Relaxed structures: GaSb/InAs0.4375Sb0.5625 on GaSb(110)

Each layer is strained to the substrate's lattice, and an alloy is one quasirandom cell.

Bulk InAs0.4375Sb0.5625, strained in its (110) plane (7 As, 16 In and 9 Sb atoms), relaxed in r2SCAN+rVV10:
32
Lattice="8.6394 0 0 0 12.218 0 0 0 9.2174" pbc="T T T"
As 2.14 4.586 1.216
Sb 6.491 4.568 1.204
As 2.142 10.615 1.184
As 6.503 10.64 1.21
In 0.016 12.148 1.248
In 4.312 12.067 1.168
In 0.092 6.181 1.261
In 4.22 6.153 1.268
As 0.055 1.424 3.419
Sb 4.291 1.432 3.43
In 2.079 3.067 3.354
As 0.031 7.684 3.418
As 4.285 7.673 3.417
In 6.475 9.114 3.358
In 2.162 9.213 3.444
In 6.586 2.942 3.453
In 0.01 6.287 5.642
In 4.311 6.258 5.635
In 0.099 0.028 5.652
Sb 2.144 4.559 5.723
Sb 6.496 4.576 5.698
As 2.131 10.613 5.713
Sb 6.493 10.62 5.731
In 4.205 12.17 5.759
Sb 0.037 1.429 8.088
Sb 4.279 1.451 8.104
In 6.488 3.1 8.057
Sb 0.031 7.623 8.091
Sb 4.287 7.633 8.091
In 2.142 9.366 8.058
In 2.146 3.208 8.191
In 6.494 9.275 8.19

A superlattice of the two layers (14 As, 32 Ga, 32 In and 50 Sb atoms), relaxed in r2SCAN:
128
Lattice="8.6394 0 0 0 12.218 0 0 0 35.7136" pbc="T T T"
Ga 0.005 0.063 1.132
Ga 0.005 6.16 1.138
Ga 4.313 6.18 1.107
Sb 2.163 10.781 1.142
Ga 4.313 0.071 1.166
Sb 2.164 4.668 1.18
Sb 6.474 4.671 1.153
Sb 6.475 10.794 1.183
Sb 4.322 1.622 3.296
Sb 8.637 1.621 3.271
Ga 2.16 3.131 3.32
Ga 6.478 3.143 3.303
Sb 4.323 7.721 3.264
Sb 8.636 7.722 3.274
Ga 2.16 9.233 3.281
Ga 6.479 9.244 3.313
Ga 0 0.085 5.43
Ga 4.319 0.081 5.442
Ga 0 6.196 5.438
Ga 4.319 6.196 5.433
Sb 2.159 10.773 5.439
Sb 2.159 4.67 5.468
Sb 6.48 4.671 5.456
Sb 6.48 10.775 5.467
Sb 0.001 1.61 7.597
Sb 4.318 1.611 7.599
Ga 2.159 3.141 7.628
Ga 6.479 3.136 7.609
Sb 0.001 7.726 7.598
Sb 4.318 7.726 7.598
Ga 2.159 9.254 7.61
Ga 6.48 9.25 7.629
Ga 0.001 0.085 9.76
Ga 4.318 0.082 9.753
Sb 2.159 4.67 9.789
Sb 6.48 4.672 9.762
Ga 0 6.198 9.755
Ga 4.319 6.198 9.759
Sb 2.159 10.772 9.781
Sb 6.48 10.775 9.792
Sb 4.321 1.618 11.899
Sb 8.638 1.618 11.917
Ga 6.478 3.146 11.921
Sb 4.322 7.718 11.927
Sb 8.637 7.719 11.919
Ga 2.161 3.141 11.955
Ga 2.16 9.242 11.95
Ga 6.479 9.252 11.963
Ga 4.312 0.092 14.045
Ga 0.007 0.083 14.067
Sb 2.163 4.664 14.127
Sb 6.475 4.664 14.087
Ga 0.002 6.184 14.07
Ga 4.318 6.2 14.095
Sb 2.163 10.78 14.108
Sb 6.476 10.785 14.127
Sb 0.014 1.595 16.228
Sb 4.302 1.597 16.201
Ga 6.48 3.081 16.205
Sb 0.011 7.739 16.197
Sb 4.308 7.74 16.243
Ga 2.155 3.151 16.311
Ga 6.488 9.24 16.292
Ga 2.152 9.26 16.287
As 2.136 4.493 18.38
Sb 6.493 4.479 18.419
As 2.14 10.534 18.395
As 6.502 10.535 18.373
In 4.319 12 18.351
In 0.087 6.118 18.481
In 4.223 6.075 18.515
In 0.004 12.085 18.46
In 2.081 2.985 20.539
In 6.474 9.032 20.558
As 0.06 1.329 20.655
Sb 4.285 1.327 20.651
In 6.584 2.844 20.67
As 0.034 7.598 20.656
As 4.283 7.587 20.668
In 2.163 9.137 20.674
Sb 2.144 4.465 22.922
Sb 6.495 4.483 22.918
In 0.009 6.197 22.878
In 4.31 6.169 22.88
As 2.132 10.528 22.947
Sb 6.492 10.535 22.938
In 0.1 12.16 22.891
In 4.205 12.087 22.999
Sb 0.037 1.344 25.325
Sb 4.282 1.368 25.345
In 6.491 3.018 25.285
Sb 0.032 7.527 25.331
Sb 4.29 7.545 25.33
In 2.142 9.273 25.289
In 2.146 3.123 25.398
In 6.498 9.188 25.397
As 2.141 4.498 27.641
As 2.143 10.537 27.624
As 6.501 10.558 27.633
In 4.312 11.991 27.636
Sb 6.49 4.472 27.66
In 0.09 6.09 27.726
In 4.222 6.063 27.721
In 0.014 12.063 27.702
In 2.081 2.975 29.772
In 6.475 9.025 29.771
As 0.058 1.332 29.88
Sb 4.288 1.333 29.923
In 6.586 2.846 29.911
As 0.033 7.601 29.88
As 4.285 7.589 29.866
In 2.164 9.133 29.877
Sb 2.136 4.489 32.12
In 0.001 6.222 32.123
In 4.318 6.167 32.083
As 2.131 10.529 32.149
Sb 6.499 10.527 32.141
In 0.094 12.165 32.127
Sb 6.503 4.49 32.152
In 4.216 12.076 32.273
In 2.151 9.275 34.476
Sb 0.018 1.379 34.56
Sb 4.303 1.395 34.614
In 2.153 3.124 34.563
In 6.488 3.086 34.556
Sb 0.021 7.531 34.605
Sb 4.299 7.534 34.551
In 6.486 9.205 34.596
